Relaxed point defects in LaBi15W8O48 (P1)

Each is one defect in a periodic cell, named by the atoms that it adds and removes. Nearby atoms may have rearranged, and its site needn't be the most stable one. Unless it was free, the lattice is the bulk crystal's, which may come from another functional.

O in place of one La atom (Bi30LaO97W16, charge -1), loosely relaxed in r2SCAN+rVV10:
144
Lattice="-10.8528 0.0069 -0.0082 -0.0083 -0.0165 -10.8533 0.0105 -16.3984 -0.0247" pbc="T T T"
La -8.193 -9.716 -10.851
W -2.686 -4.116 -10.842
O -10.619 -14.158 -10.608
O -5.032 -14.139 -10.479
O -5.861 -10.583 -10.473
O -8.505 -5.896 -10.527
O -3.059 -5.906 -10.474
O -7.828 -2.281 -10.475
O -0.138 -10.509 -10.422
O -2.391 -2.305 -10.418
O -7.071 -12.764 -9.601
O -1.635 -12.543 -9.603
O -4.373 -3.805 -9.555
O -6.721 -16.367 -9.461
O -4.125 -8.334 -9.511
O -1.429 -8.248 -9.485
O -9.785 -3.818 -9.547
O -1.275 -16.406 -9.434
O -9.584 -8.163 -9.426
O -6.79 -8.14 -9.438
O -9.433 -0.02 -9.436
O -4.02 -0.048 -9.422
O -9.749 -12.304 -9.052
O -4.283 -12.043 -9.058
O -1.588 -4.375 -9.014
O -7.039 -4.336 -9.049
O -7.846 -10.522 -8.355
Bi -8.248 -6.775 -8.402
Bi -5.656 -9.565 -8.255
Bi -2.9 -6.99 -8.259
Bi -10.725 -15.154 -8.222
Bi -5.306 -15.139 -8.227
W -8.154 -12.353 -8.198
W -2.724 -12.305 -8.179
Bi -0.131 -9.517 -8.225
W -5.466 -4.116 -8.163
Bi -8.022 -1.265 -8.204
Bi -2.6 -1.293 -8.211
W -0.03 -4.118 -8.137
O -2.303 -10.509 -7.852
O -5.093 -5.915 -7.909
O -2.976 -14.122 -7.791
O -10.441 -5.895 -7.835
O -8.339 -14.158 -7.656
O -5.731 -2.305 -7.703
O -0.303 -2.31 -7.699
O -1.044 -12.586 -6.864
O -6.515 -12.352 -6.899
O -4.136 -8.259 -6.76
O -3.801 -3.884 -6.841
O -9.212 -3.828 -6.815
O -6.787 -16.399 -6.743
O -1.351 -16.355 -6.746
O -9.278 -8.208 -6.731
O -6.954 -8.198 -6.735
O -1.258 -8.177 -6.743
O -9.515 -0.031 -6.72
O -4.087 -0.027 -6.724
O -3.816 -12.052 -6.389
O -9.259 -11.957 -6.435
O -6.565 -4.399 -6.346
O -1.143 -4.412 -6.332
O -8.111 -8.783 -6.085
Bi -8.188 -15.112 -5.524
Bi -2.796 -15.104 -5.549
W -10.766 -12.261 -5.499
W -5.379 -12.246 -5.485
Bi -2.621 -9.458 -5.512
Bi -5.5 -1.29 -5.502
Bi -0.086 -1.278 -5.488
Bi -5.366 -6.98 -5.401
Bi -10.697 -6.936 -5.413
W -8.095 -4.103 -5.43
W -2.686 -4.108 -5.443
O -5.179 -14.111 -5.157
O -10.451 -14.072 -5.062
O -0.409 -10.523 -5.125
O -2.398 -2.291 -5.065
O -5.581 -10.497 -5.021
O -8.499 -5.872 -5.046
O -3.104 -5.882 -5.039
O -7.792 -2.288 -5.019
O -1.618 -12.621 -4.153
O -7.059 -12.54 -4.182
O -1.396 -8.163 -4.062
O -9.79 -3.788 -4.124
O -4.357 -3.778 -4.129
O -6.693 -16.384 -4.018
O -3.987 -16.391 -4.041
O -1.295 -16.361 -4.041
O -9.599 -8.165 -3.976
O -4.057 -8.214 -4.05
O -6.684 -8.058 -3.955
O -9.443 -0.031 -4.006
O -4.304 -12.221 -3.64
O -9.717 -12 -3.648
O -6.998 -4.34 -3.606
O -1.605 -4.323 -3.613
Bi -10.719 -15.109 -2.836
Bi -5.288 -15.101 -2.848
W -8.156 -12.286 -2.792
W -2.729 -12.305 -2.778
Bi -5.584 -9.487 -2.836
Bi -0.066 -9.465 -2.847
Bi -8.195 -7.007 -2.784
Bi -2.813 -6.919 -2.794
Bi -8.015 -1.268 -2.791
Bi -2.593 -1.255 -2.785
W -5.441 -4.08 -2.727
W -0.046 -4.087 -2.728
O -2.441 -10.493 -2.528
O -8.45 -14.091 -2.361
O -7.76 -10.525 -2.364
O -10.547 -5.862 -2.394
O -5.024 -5.87 -2.424
O -5.717 -2.273 -2.285
O -0.322 -2.275 -2.285
O -2.927 -14.108 -2.237
O -6.477 -12.606 -1.435
O -1.05 -12.405 -1.436
O -9.226 -3.815 -1.405
O -3.786 -3.823 -1.382
O -1.369 -16.386 -1.314
O -6.78 -16.338 -1.325
O -9.526 -8.252 -1.327
O -6.759 -8.209 -1.309
O -4.024 -8.235 -1.328
O -1.34 -8.21 -1.346
O -9.515 -0.021 -1.309
O -4.082 -0.003 -1.299
O -9.21 -12.023 -0.888
O -3.854 -12.002 -0.935
O -6.569 -4.361 -0.919
O -1.138 -4.346 -0.894
Bi -8.211 -15.117 -0.122
Bi -2.758 -15.106 -0.097
Bi -2.644 -9.478 -0.119
Bi -10.782 -6.95 -0.13
Bi -5.392 -6.998 -0.108
Bi -0.081 -1.278 -0.08
Bi -5.481 -1.24 -0.079
W -10.8 -12.314 -0.036
W -5.38 -12.338 -0.035
W -8.103 -4.055 -0.025

O in place of one La atom (Bi30LaO97W16, charge -3), loosely relaxed in r2SCAN+rVV10:
144
Lattice="-10.8528 0.0069 -0.0082 -0.0083 -0.0165 -10.8533 0.0105 -16.3984 -0.0247" pbc="T T T"
La -8.171 -9.724 -10.843
Bi -2.643 -9.458 -10.838
Bi -5.417 -7.036 -10.843
W -2.696 -4.068 -10.843
O -10.628 -14.189 -10.693
O -5.868 -10.641 -10.592
O -8.564 -5.88 -10.617
O -5.058 -14.205 -10.524
O -3.05 -5.839 -10.463
O -2.419 -2.229 -10.452
O -0.137 -10.556 -10.434
O -7.811 -2.289 -10.449
O -7.05 -12.817 -9.612
O -1.638 -12.596 -9.639
O -9.796 -3.797 -9.569
O -4.393 -3.742 -9.557
O -9.421 -16.396 -9.467
O -6.733 -16.375 -9.464
O -4.082 -8.291 -9.451
O -9.587 -8.24 -9.496
O -1.28 -16.381 -9.425
O -1.406 -8.222 -9.43
O -4.041 -0.076 -9.416
O -6.791 -8.164 -9.305
O -9.753 -12.431 -9.074
O -4.297 -12.129 -9.107
O -7.03 -4.387 -9.066
O -1.638 -4.219 -9.002
O -7.932 -10.568 -8.484
Bi -10.724 -15.14 -8.225
Bi -5.314 -15.141 -8.237
W -8.151 -12.381 -8.228
W -2.738 -12.338 -8.22
Bi -2.872 -6.998 -8.157
Bi -8.359 -6.909 -8.209
W -5.478 -4.112 -8.166
W -0.055 -4.038 -8.159
Bi -8.039 -1.273 -8.217
Bi -2.595 -1.289 -8.228
Bi -5.672 -9.588 -8.1
Bi -0.064 -9.441 -8.083
O -2.396 -10.565 -7.881
O -5.005 -5.863 -7.898
O -10.609 -5.814 -7.853
O -2.988 -14.175 -7.808
O -5.782 -2.313 -7.681
O -0.254 -2.205 -7.733
O -8.277 -14.178 -7.636
O -1.062 -12.62 -6.891
O -6.538 -12.223 -6.905
O -9.627 -8.132 -6.868
O -9.223 -3.81 -6.835
O -3.813 -3.834 -6.805
O -1.357 -16.319 -6.742
O -4.199 -8.247 -6.7
O -1.45 -8.223 -6.707
O -4.094 -0.05 -6.733
O -9.523 -0.008 -6.715
O -6.802 -0.018 -6.714
O -6.961 -7.569 -6.58
O -9.28 -11.96 -6.48
O -6.99 -9.034 -6.498
O -3.828 -12.146 -6.406
O -6.601 -4.449 -6.352
O -1.123 -4.237 -6.324
Bi -2.829 -15.096 -5.577
Bi -8.164 -15.116 -5.515
W -10.781 -12.278 -5.528
W -5.379 -12.293 -5.487
Bi -10.746 -6.982 -5.47
Bi -5.503 -1.304 -5.499
Bi -0.094 -1.251 -5.492
Bi -2.724 -9.492 -5.426
W -8.127 -4.102 -5.434
W -2.673 -4.058 -5.425
O -5.287 -14.172 -5.269
Bi -5.326 -6.872 -5.32
O -10.432 -14.075 -5.082
O -0.44 -10.546 -5.146
O -8.612 -5.832 -5.03
O -2.949 -5.849 -5.043
O -7.783 -2.299 -5.013
O -2.432 -2.225 -5.025
O -5.392 -10.573 -4.901
O -1.607 -12.676 -4.179
O -7.074 -12.537 -4.218
O -4.356 -3.803 -4.126
O -9.799 -3.729 -4.116
O -4 -16.394 -4.044
O -1.303 -16.333 -4.041
O -9.592 -8.194 -4.014
O -4.019 -8.207 -3.982
O -1.411 -8.222 -4.025
O -9.456 -0.041 -4.003
O -6.712 -0.004 -3.982
O -6.634 -8.018 -3.907
O -4.301 -12.458 -3.656
O -9.714 -11.995 -3.664
O -6.989 -4.392 -3.623
O -1.61 -4.233 -3.578
Bi -0.058 -9.484 -2.862
Bi -10.73 -15.105 -2.817
Bi -5.296 -15.137 -2.814
W -2.72 -12.371 -2.797
W -8.153 -12.29 -2.809
Bi -5.551 -9.444 -2.763
Bi -8.229 -7.004 -2.803
Bi -8.035 -1.282 -2.789
Bi -2.588 -1.25 -2.796
Bi -2.767 -6.951 -2.718
W -5.444 -4.099 -2.72
W -0.04 -4.044 -2.71
O -2.526 -10.55 -2.637
O -8.454 -14.101 -2.394
O -7.731 -10.539 -2.375
O -4.982 -5.86 -2.387
O -10.563 -5.821 -2.386
O -5.743 -2.285 -2.304
O -0.308 -2.223 -2.268
O -2.847 -14.175 -2.216
O -6.472 -12.674 -1.488
O -1.036 -12.381 -1.478
O -9.534 -8.262 -1.368
O -9.21 -3.758 -1.425
O -3.789 -3.778 -1.389
O -1.357 -16.37 -1.309
O -6.782 -16.339 -1.332
O -1.339 -8.255 -1.309
O -4.015 -8.215 -1.253
O -9.509 -0.024 -1.311
O -4.092 -0.016 -1.302
O -6.76 -8.183 -1.249
O -3.838 -12.078 -0.968
O -9.193 -12.036 -0.906
O -6.564 -4.367 -0.922
O -1.132 -4.284 -0.872
Bi -8.223 -15.101 -0.132
Bi -2.767 -15.103 -0.094
W -5.38 -12.377 -0.081
W -10.796 -12.319 -0.062
Bi -10.752 -6.972 -0.101
Bi -5.498 -1.258 -0.07
Bi -0.092 -1.269 -0.077
W -8.11 -4.083 -0.033

O in place of one La atom (Bi30LaO97W16, charge -5), loosely relaxed in r2SCAN+rVV10:
144
Lattice="-10.8528 0.0069 -0.0082 -0.0083 -0.0165 -10.8533 0.0105 -16.3984 -0.0247" pbc="T T T"
La -8.224 -9.802 -10.857
W -2.698 -4.074 -10.851
O -10.568 -14.217 -10.756
W -5.423 -12.378 -10.825
W -0.004 -12.344 -10.783
Bi -2.647 -9.482 -10.829
Bi -5.437 -7.063 -10.823
O -5.88 -10.595 -10.598
O -8.557 -5.888 -10.609
O -4.995 -14.236 -10.54
O -3.054 -5.845 -10.475
O -7.828 -2.3 -10.464
O -2.413 -2.241 -10.457
O -0.118 -10.505 -10.438
O -9.802 -3.811 -9.581
O -4.392 -3.747 -9.562
O -9.423 -16.383 -9.47
O -6.731 -16.373 -9.474
O -6.898 -12.818 -9.497
O -1.53 -12.613 -9.547
O -4.084 -8.311 -9.452
O -9.583 -8.244 -9.494
O -1.262 -16.386 -9.422
O -1.405 -8.23 -9.425
O -4.039 -0.077 -9.424
O -6.801 -8.185 -9.316
O -9.608 -12.399 -9.234
O -4.174 -12.092 -9.241
O -7.026 -4.387 -9.074
O -1.642 -4.234 -9.009
O -7.892 -10.549 -8.497
Bi -5.3 -15.083 -8.298
Bi -10.724 -15.116 -8.224
Bi -8.356 -6.915 -8.217
W -5.478 -4.108 -8.171
W -0.057 -4.05 -8.167
Bi -2.598 -1.26 -8.223
Bi -8.04 -1.242 -8.219
W -8.129 -12.359 -8.09
W -2.725 -12.307 -8.095
Bi -5.728 -9.652 -8.115
Bi -0.056 -9.456 -8.082
Bi -2.879 -7.023 -8.145
O -2.363 -10.517 -7.871
O -5.005 -5.86 -7.891
O -10.603 -5.834 -7.868
O -3.042 -14.192 -7.83
O -8.342 -14.207 -7.677
O -5.783 -2.315 -7.687
O -0.253 -2.228 -7.729
O -9.606 -8.138 -6.865
O -1.364 -16.309 -6.752
O -1.156 -12.634 -6.816
O -6.618 -12.244 -6.821
O -9.221 -3.837 -6.844
O -3.811 -3.822 -6.819
O -9.527 -16.4 -6.743
O -4.176 -8.247 -6.689
O -1.431 -8.219 -6.696
O -6.828 -0.015 -6.715
O -4.102 -0.044 -6.74
O -9.392 -11.98 -6.588
O -6.911 -7.597 -6.627
O -3.927 -12.095 -6.518
O -6.983 -9.041 -6.473
O -6.601 -4.45 -6.357
O -1.127 -4.265 -6.333
Bi -2.875 -15.035 -5.608
Bi -8.185 -15.09 -5.525
Bi -10.728 -6.992 -5.465
Bi -5.51 -1.266 -5.503
Bi -0.11 -1.227 -5.485
W -10.822 -12.291 -5.431
W -5.409 -12.294 -5.367
Bi -2.719 -9.499 -5.425
W -8.127 -4.107 -5.44
W -2.677 -4.064 -5.436
O -5.207 -14.204 -5.29
Bi -5.319 -6.89 -5.31
O -10.409 -14.112 -5.106
O -0.442 -10.523 -5.136
O -2.979 -5.852 -5.065
O -8.596 -5.846 -5.03
O -7.8 -2.309 -5.024
O -2.423 -2.237 -5.031
O -5.396 -10.541 -4.875
O -1.477 -12.686 -4.079
O -6.959 -12.595 -4.105
O -9.809 -3.75 -4.131
O -4.362 -3.799 -4.137
O -6.697 -16.381 -4.01
O -3.999 -16.382 -4.044
O -1.299 -16.338 -4.043
O -9.588 -8.213 -4.01
O -4.018 -8.208 -3.974
O -1.404 -8.214 -4.014
O -9.451 -0.027 -4.009
O -6.636 -8.032 -3.904
O -4.144 -12.445 -3.792
O -9.582 -11.988 -3.805
O -6.992 -4.391 -3.628
O -1.615 -4.259 -3.589
Bi -0.063 -9.524 -2.877
Bi -10.737 -15.07 -2.831
Bi -5.273 -15.087 -2.824
Bi -5.564 -9.475 -2.75
Bi -8.224 -7.035 -2.785
Bi -8.028 -1.239 -2.774
Bi -2.595 -1.225 -2.793
W -8.14 -12.286 -2.705
W -2.678 -12.339 -2.694
Bi -2.773 -6.972 -2.698
W -5.446 -4.098 -2.729
W -0.045 -4.058 -2.721
O -2.508 -10.507 -2.637
O -8.516 -14.124 -2.394
O -7.694 -10.503 -2.392
O -4.987 -5.862 -2.399
O -10.562 -5.837 -2.391
O -5.744 -2.288 -2.314
O -0.307 -2.244 -2.278
O -2.916 -14.204 -2.225
O -6.575 -12.69 -1.388
O -1.125 -12.4 -1.403
O -9.543 -8.284 -1.365
O -9.209 -3.78 -1.439
O -3.792 -3.783 -1.399
O -1.365 -16.373 -1.318
O -6.789 -16.315 -1.341
O -1.35 -8.262 -1.303
O -9.513 -0.018 -1.319
O -4.098 -0.008 -1.303
O -6.783 -8.184 -1.238
O -4.013 -8.218 -1.236
O -3.95 -12.068 -1.086
O -9.292 -11.967 -1.037
O -6.566 -4.373 -0.931
O -1.136 -4.303 -0.883
Bi -8.271 -15.03 -0.152
Bi -2.784 -15.046 -0.121
Bi -10.757 -6.997 -0.098
Bi -5.51 -1.221 -0.076
Bi -0.094 -1.245 -0.075
W -8.113 -4.088 -0.043

O in place of one La atom (Bi30LaO97W16, charge +2, atomic moments summing to 0.9 μB), loosely relaxed in r2SCAN+rVV10:
144
Lattice="-10.8528 0.0069 -0.0082 -0.0083 -0.0165 -10.8533 0.0105 -16.3984 -0.0247" pbc="T T T"
Bi -5.466 -1.225 -10.854
O -10.72 -14.156 -10.836
W -2.617 -4.146 -10.836
W -8.109 -4.023 -10.83
O -4.968 -14.103 -10.53
O -5.875 -10.534 -10.521
O -3.083 -5.913 -10.475
O -8.56 -5.842 -10.513
O -2.286 -2.352 -10.423
O -7.768 -2.257 -10.398
O -0.014 -10.503 -10.343
O -7.005 -12.764 -9.582
O -1.619 -12.531 -9.625
O -9.417 -16.379 -9.45
O -4.106 -8.342 -9.519
O -1.426 -8.274 -9.524
O -9.587 -8.155 -9.486
O -6.789 -8.124 -9.516
O -4.314 -3.791 -9.5
O -6.727 -16.329 -9.438
O -9.72 -3.78 -9.438
O -4.006 -0.058 -9.384
O -1.233 -0.043 -9.356
O -9.728 -12.505 -9.116
O -4.261 -11.97 -9.108
O -6.989 -4.396 -9.036
O -1.535 -4.418 -9.031
O -7.966 -10.515 -8.475
Bi -8.269 -6.742 -8.497
Bi -5.634 -9.612 -8.445
Bi -0.143 -9.561 -8.278
Bi -2.877 -6.995 -8.278
Bi -5.292 -15.13 -8.157
W -8.157 -12.355 -8.232
W -2.717 -12.302 -8.205
Bi -2.591 -1.299 -8.182
Bi -8.008 -1.24 -8.16
Bi -10.722 -15.164 -8.136
W -0.013 -4.162 -8.088
W -5.436 -4.103 -8.135
O -2.264 -10.501 -7.867
O -10.447 -5.975 -7.865
O -2.998 -14.103 -7.827
O -5.023 -5.89 -7.816
O -5.77 -2.322 -7.67
O -8.229 -14.113 -7.556
O -0.297 -2.393 -7.579
O -1.071 -12.617 -6.874
O -6.528 -12.132 -6.917
O -9.24 -8.254 -6.752
O -4.146 -8.249 -6.796
O -1.298 -8.176 -6.757
O -3.791 -3.798 -6.771
O -9.489 -16.396 -6.717
O -6.76 -16.391 -6.717
O -1.33 -16.357 -6.719
O -7.022 -8.329 -6.726
O -9.237 -4.037 -6.693
O -4.058 -0.046 -6.707
O -9.317 -11.904 -6.501
O -3.817 -12.006 -6.425
O -1.186 -4.558 -6.337
O -6.562 -4.462 -6.299
O -8.136 -8.742 -6.088
Bi -8.142 -15.072 -5.476
Bi -2.772 -15.113 -5.523
W -10.777 -12.273 -5.524
W -5.384 -12.252 -5.527
Bi -2.719 -9.509 -5.542
Bi -0.054 -6.958 -5.454
Bi -5.272 -6.911 -5.481
Bi -5.489 -1.276 -5.466
O -5.291 -14.106 -5.393
W -2.677 -4.122 -5.405
Bi -0.039 -1.265 -5.414
W -8.057 -4.125 -5.34
O -10.402 -14.061 -5.102
O -0.496 -10.545 -5.121
O -7.786 -2.313 -5.096
O -3.232 -5.899 -5.046
O -2.267 -2.375 -4.972
O -5.444 -10.495 -4.905
O -8.419 -5.935 -4.765
O -7.062 -12.507 -4.208
O -1.59 -12.705 -4.143
O -9.728 -8.309 -4.112
O -4.138 -8.199 -4.053
O -1.481 -8.133 -4.108
O -9.721 -3.749 -4.061
O -6.664 -16.396 -3.974
O -3.977 -16.354 -4.025
O -1.301 -16.342 -4.026
O -6.778 -8.052 -3.984
O -4.283 -3.75 -4.046
O -9.433 -0.033 -3.964
O -4.31 -12.47 -3.687
O -9.718 -11.96 -3.688
O -1.452 -4.577 -3.631
O -6.959 -4.238 -3.555
Bi -0.276 -9.591 -2.928
Bi -5.597 -9.5 -2.913
Bi -8.405 -7.225 -2.936
Bi -10.707 -15.091 -2.79
Bi -5.293 -15.128 -2.758
W -8.165 -12.256 -2.819
W -2.744 -12.342 -2.815
O -2.579 -10.481 -2.803
Bi -2.898 -6.923 -2.774
W -10.831 -4.088 -2.699
W -5.41 -4.021 -2.666
Bi -8.009 -1.231 -2.732
Bi -2.601 -1.22 -2.73
O -8.455 -14.06 -2.389
O -7.756 -10.486 -2.388
O -10.098 -5.879 -2.391
O -5.027 -5.833 -2.359
O -0.38 -2.344 -2.347
O -5.663 -2.234 -2.213
O -2.814 -14.088 -2.12
O -1.085 -12.159 -1.455
O -6.504 -12.592 -1.436
O -9.616 -8.323 -1.449
O -1.433 -8.222 -1.384
O -7.033 -7.821 -1.373
O -4.059 -16.364 -1.291
O -6.756 -16.295 -1.297
O -4.146 -8.204 -1.309
O -3.744 -3.813 -1.337
O -9.249 -3.679 -1.316
O -9.478 -0.019 -1.301
O -1.348 -0.006 -1.261
O -3.893 -11.932 -1.015
O -9.22 -11.994 -0.935
O -1.093 -4.504 -0.938
O -6.575 -4.337 -0.885
Bi -10.825 -6.998 -0.151
Bi -5.432 -6.842 -0.171
Bi -8.21 -15.085 -0.1
W -10.808 -12.305 -0.079
W -5.374 -12.332 -0.068
Bi -2.744 -9.434 -0.112
Bi -2.703 -15.082 -0.048
La -8.237 -9.704 -0.035
Bi -0.042 -1.246 -0.005

O in place of one La atom (Bi30LaO97W16, charge -2, atomic moments summing to 0.9 μB), loosely relaxed in r2SCAN+rVV10:
144
Lattice="-10.8528 0.0069 -0.0082 -0.0083 -0.0165 -10.8533 0.0105 -16.3984 -0.0247" pbc="T T T"
La -8.178 -9.717 -10.848
W -2.704 -4.086 -10.842
O -10.626 -14.169 -10.64
O -5.051 -14.186 -10.522
O -5.842 -10.612 -10.517
O -0.131 -10.528 -10.463
O -8.567 -5.877 -10.489
O -3.056 -5.866 -10.466
O -7.801 -2.297 -10.475
O -2.416 -2.256 -10.442
O -7.051 -12.798 -9.612
O -1.633 -12.551 -9.626
O -9.807 -3.743 -9.57
O -9.42 -16.402 -9.465
O -6.731 -16.368 -9.464
O -4.084 -8.334 -9.481
O -9.583 -8.221 -9.503
O -1.41 -8.21 -9.46
O -4.391 -3.775 -9.547
O -1.279 -16.39 -9.429
O -4.035 -0.061 -9.419
O -6.767 -8.174 -9.293
O -9.741 -12.359 -9.077
O -4.298 -12.117 -9.083
O -7.042 -4.356 -9.043
O -1.63 -4.261 -9.005
O -7.865 -10.546 -8.444
Bi -5.566 -9.641 -8.258
Bi -10.735 -15.143 -8.232
Bi -5.309 -15.143 -8.232
W -8.149 -12.362 -8.22
W -2.727 -12.33 -8.202
Bi -2.878 -7.004 -8.195
Bi -8.404 -6.895 -8.244
W -5.483 -4.112 -8.155
W -0.052 -4.036 -8.163
Bi -8.03 -1.262 -8.209
Bi -2.605 -1.283 -8.223
Bi -0.098 -9.442 -8.105
O -5.045 -5.875 -7.862
O -10.518 -5.821 -7.911
O -2.974 -14.162 -7.806
O -2.418 -10.547 -7.838
O -5.764 -2.303 -7.684
O -0.285 -2.226 -7.706
O -8.288 -14.154 -7.628
O -1.047 -12.604 -6.891
O -6.522 -12.26 -6.895
O -9.659 -8.151 -6.89
O -9.229 -3.805 -6.826
O -3.811 -3.835 -6.812
O -1.357 -16.324 -6.741
O -4.222 -8.27 -6.728
O -1.474 -8.206 -6.728
O -9.515 -0.01 -6.718
O -6.802 -0.009 -6.715
O -4.096 -0.039 -6.727
O -9.276 -11.941 -6.469
O -7.105 -9.159 -6.505
O -3.816 -12.145 -6.386
O -7.077 -7.822 -6.434
O -6.596 -4.414 -6.341
O -1.137 -4.318 -6.336
Bi -2.816 -15.1 -5.564
Bi -8.17 -15.11 -5.512
W -10.772 -12.265 -5.525
W -5.377 -12.276 -5.48
Bi -2.71 -9.507 -5.46
Bi -10.735 -6.986 -5.475
Bi -5.505 -1.302 -5.503
Bi -0.085 -1.243 -5.487
W -8.126 -4.098 -5.432
W -2.677 -4.064 -5.434
Bi -5.252 -6.88 -5.343
O -5.266 -14.151 -5.207
O -0.445 -10.531 -5.157
O -10.435 -14.061 -5.075
O -3.044 -5.862 -5.054
O -8.589 -5.844 -5.045
O -7.795 -2.291 -5.007
O -2.415 -2.248 -5.043
O -5.434 -10.532 -4.936
O -1.61 -12.651 -4.173
O -7.07 -12.517 -4.204
O -4.365 -3.781 -4.121
O -9.8 -3.747 -4.112
O -3.999 -16.395 -4.041
O -1.304 -16.338 -4.04
O -9.573 -8.195 -4.04
O -4.016 -8.191 -4.007
O -1.398 -8.213 -4.043
O -9.454 -0.031 -4.002
O -6.711 -0.003 -3.981
O -6.621 -8.027 -3.909
O -9.712 -11.972 -3.67
O -4.302 -12.365 -3.636
O -7.001 -4.385 -3.616
O -1.614 -4.275 -3.598
Bi -0.036 -9.483 -2.879
Bi -10.728 -15.101 -2.826
Bi -5.301 -15.126 -2.83
W -8.156 -12.273 -2.805
W -2.718 -12.345 -2.789
Bi -5.555 -9.463 -2.776
Bi -8.214 -7.015 -2.827
Bi -8.033 -1.277 -2.784
Bi -2.595 -1.242 -2.784
Bi -2.757 -6.936 -2.735
W -5.452 -4.101 -2.722
W -0.049 -4.068 -2.716
O -2.487 -10.527 -2.574
O -8.451 -14.083 -2.392
O -7.734 -10.518 -2.368
O -4.99 -5.869 -2.411
O -10.567 -5.846 -2.397
O -5.762 -2.297 -2.276
O -0.313 -2.251 -2.266
O -2.871 -14.15 -2.223
O -6.471 -12.627 -1.466
O -1.03 -12.402 -1.472
O -9.521 -8.254 -1.372
O -9.224 -3.813 -1.405
O -3.805 -3.794 -1.38
O -1.366 -16.373 -1.314
O -6.783 -16.338 -1.329
O -3.996 -8.209 -1.275
O -1.326 -8.236 -1.337
O -9.517 -0.015 -1.312
O -4.089 -0.013 -1.304
O -6.751 -8.191 -1.24
O -3.838 -12.054 -0.945
O -9.188 -12.028 -0.904
O -6.582 -4.415 -0.917
O -1.148 -4.316 -0.885
Bi -8.22 -15.109 -0.127
Bi -2.765 -15.1 -0.101
W -5.375 -12.371 -0.062
W -10.792 -12.305 -0.062
Bi -2.599 -9.469 -0.061
Bi -10.756 -6.955 -0.134
Bi -5.496 -1.251 -0.074
Bi -0.088 -1.268 -0.084
Bi -5.403 -7.008 -0.022
W -8.111 -4.083 -0.017
